Relaxed structures: P-6m2 InSe(0001) on P63/mmc WS2(0001)

4 cells of InSe(0001) on 7 of WS2(0001), with [11-20] along [5-4-10]; the film is strained by +4.1% and +4.1% in the plane and −2.9% along its normal. The learned potential PET-MAD placed the film on the substrate, for up to three pairs of terminations. DFT then relaxed up to 6 Å on each side of the interface, with the rest of the substrate held and the rest of the film rigid, and the same atoms of each slab alone.

The interface (32 In, 56 S, 32 Se and 28 W atoms), relaxed in r2SCAN+rVV10:
148
Lattice="-1.5837 8.2292 0 -6.3348 -5.4861 0 0 0 69.12" pbc="T T F"
S -6.334 -1.83 7.205
S -3.166 -1.83 7.205
S -4.75 0.913 7.205
S -1.583 0.913 7.205
S -6.334 3.656 7.205
S -3.166 3.656 7.205
S -1.583 6.4 7.205
W -6.335 -3.659 8.767
W -4.752 -0.916 8.767
W -1.584 -0.916 8.767
W -6.335 1.827 8.767
W -3.168 1.827 8.767
W -4.752 4.57 8.767
W -1.584 4.57 8.767
S -6.335 -1.829 10.329
S -3.167 -1.829 10.329
S -4.751 0.914 10.329
S -1.584 0.914 10.329
S -6.335 3.657 10.329
S -3.167 3.657 10.329
S -1.584 6.4 10.329
S -6.335 -3.657 13.382
S -4.751 -0.914 13.382
S -1.584 -0.914 13.382
S -6.335 1.829 13.382
S -3.167 1.829 13.382
S -4.751 4.572 13.382
S -1.584 4.572 13.382
W -6.335 -1.829 14.943
W -3.167 -1.829 14.943
W -4.751 0.914 14.943
W -1.584 0.914 14.943
W -6.335 3.657 14.943
W -3.167 3.657 14.943
W -1.584 6.401 14.943
S -6.335 -3.657 16.505
S -4.751 -0.914 16.505
S -1.584 -0.914 16.505
S -6.335 1.829 16.505
S -3.167 1.829 16.505
S -4.751 4.572 16.505
S -1.584 4.572 16.505
S -6.335 -1.829 19.591
S -3.167 -1.829 19.591
S -4.751 0.914 19.591
S -1.584 0.914 19.591
S -6.335 3.657 19.591
S -3.167 3.657 19.591
S -1.584 6.401 19.591
W -6.335 -3.657 21.153
W -4.751 -0.914 21.153
W -1.584 -0.914 21.153
W -6.335 1.829 21.153
W -3.167 1.829 21.153
W -4.751 4.572 21.153
W -1.584 4.572 21.153
S -6.335 -1.829 22.715
S -3.167 -1.829 22.715
S -4.751 0.914 22.715
S -1.584 0.914 22.715
S -6.335 3.657 22.715
S -3.167 3.657 22.715
S -1.584 6.401 22.715
S -6.325 -3.66 25.762
S -4.742 -0.909 25.754
S -1.57 -0.907 25.764
S -6.331 1.833 25.765
S -3.156 1.834 25.765
S -4.74 4.573 25.763
S -1.579 4.577 25.763
W -6.328 -1.829 27.317
W -3.156 -1.824 27.32
W -4.744 0.92 27.322
W -1.575 0.919 27.333
W -6.323 3.66 27.331
W -3.159 3.66 27.332
W -1.577 6.403 27.334
S -6.317 -3.651 28.889
S -4.748 -0.912 28.867
S -1.581 -0.906 28.895
S -6.327 1.829 28.894
S -3.166 1.83 28.896
S -4.74 4.588 28.891
S -1.568 4.569 28.892
Se -4.504 -0.839 32.212
Se -1.367 1.904 32.165
Se -5.316 3.268 32.164
Se -2.142 6.012 32.156
In -6.899 -1.299 33.338
In -7.695 2.816 33.328
In -4.508 5.544 33.344
In -3.728 1.457 33.355
In -6.896 -1.299 36.141
In -7.688 2.816 36.136
In -4.516 5.557 36.144
In -3.727 1.446 36.15
Se -4.52 -0.841 37.314
Se -1.352 1.902 37.314
Se -5.311 3.274 37.314
Se -2.144 6.017 37.314
Se -6.895 -1.293 40.368
Se -3.727 1.45 40.368
Se -7.686 2.821 40.368
Se -4.519 5.564 40.368
In -5.311 -3.123 41.544
In -2.144 -0.38 41.544
In -6.103 0.992 41.544
In -2.936 3.735 41.544
In -5.311 -3.127 44.337
In -2.144 -0.384 44.337
In -6.103 0.987 44.337
In -2.936 3.73 44.337
Se -6.895 -1.298 45.513
Se -3.728 1.445 45.513
Se -7.687 2.816 45.513
Se -4.52 5.559 45.513
Se -4.52 -0.839 48.564
Se -1.353 1.904 48.564
Se -5.312 3.276 48.564
Se -2.144 6.019 48.564
In -6.895 -1.296 49.74
In -3.728 1.447 49.74
In -7.687 2.819 49.74
In -4.52 5.562 49.74
In -6.895 -1.299 52.533
In -3.727 1.444 52.533
In -7.687 2.816 52.533
In -4.519 5.559 52.533
Se -4.52 -0.841 53.708
Se -1.352 1.902 53.708
Se -5.311 3.274 53.708
Se -2.144 6.017 53.708
Se -6.895 -1.293 56.762
Se -3.727 1.45 56.762
Se -7.686 2.821 56.762
Se -4.519 5.564 56.762
In -5.311 -3.123 57.937
In -2.144 -0.38 57.937
In -6.103 0.992 57.937
In -2.936 3.735 57.937
In -5.309 -3.121 60.737
In -2.141 -0.378 60.737
In -6.101 0.994 60.737
In -2.933 3.737 60.737
Se -6.893 -1.292 61.915
Se -3.725 1.451 61.915
Se -7.684 2.822 61.915
Se -4.517 5.565 61.915

The strained slab of P-6m2 InSe(0001) alone (32 In and 32 Se atoms), relaxed in r2SCAN+rVV10:
64
Lattice="-1.5837 8.2292 0 -6.3348 -5.4861 0 0 0 43.2" pbc="T T F"
Se -4.516 -0.842 6.726
Se -1.351 1.902 6.723
Se -5.308 3.274 6.727
Se -2.142 6.015 6.724
In -6.893 -1.297 7.901
In -3.726 1.445 7.902
In -7.686 2.816 7.899
In -4.516 5.56 7.902
In -6.895 -1.299 10.703
In -3.727 1.445 10.702
In -7.686 2.816 10.703
In -4.519 5.558 10.704
Se -4.52 -0.841 11.876
Se -1.352 1.902 11.876
Se -5.311 3.274 11.876
Se -2.144 6.017 11.876
Se -6.895 -1.293 14.93
Se -3.727 1.45 14.93
Se -7.686 2.821 14.93
Se -4.519 5.564 14.93
In -5.311 -3.123 16.105
In -2.144 -0.38 16.105
In -6.103 0.992 16.105
In -2.936 3.735 16.105
In -5.311 -3.127 18.898
In -2.144 -0.384 18.898
In -6.103 0.987 18.898
In -2.936 3.73 18.898
Se -6.895 -1.298 20.075
Se -3.728 1.445 20.075
Se -7.687 2.816 20.075
Se -4.52 5.559 20.075
Se -4.52 -0.839 23.126
Se -1.353 1.904 23.126
Se -5.312 3.276 23.126
Se -2.144 6.019 23.126
In -6.895 -1.296 24.302
In -3.728 1.447 24.302
In -7.687 2.819 24.302
In -4.52 5.562 24.302
In -6.895 -1.299 27.094
In -3.727 1.444 27.094
In -7.687 2.816 27.094
In -4.519 5.559 27.094
Se -4.52 -0.841 28.269
Se -1.352 1.902 28.269
Se -5.311 3.274 28.269
Se -2.144 6.017 28.269
Se -6.895 -1.293 31.323
Se -3.727 1.45 31.323
Se -7.686 2.821 31.323
Se -4.519 5.564 31.323
In -5.311 -3.123 32.499
In -2.144 -0.38 32.499
In -6.103 0.992 32.499
In -2.936 3.735 32.499
In -5.309 -3.121 35.299
In -2.141 -0.378 35.299
In -6.101 0.994 35.299
In -2.933 3.737 35.299
Se -6.893 -1.292 36.477
Se -3.725 1.451 36.477
Se -7.684 2.822 36.477
Se -4.517 5.565 36.477
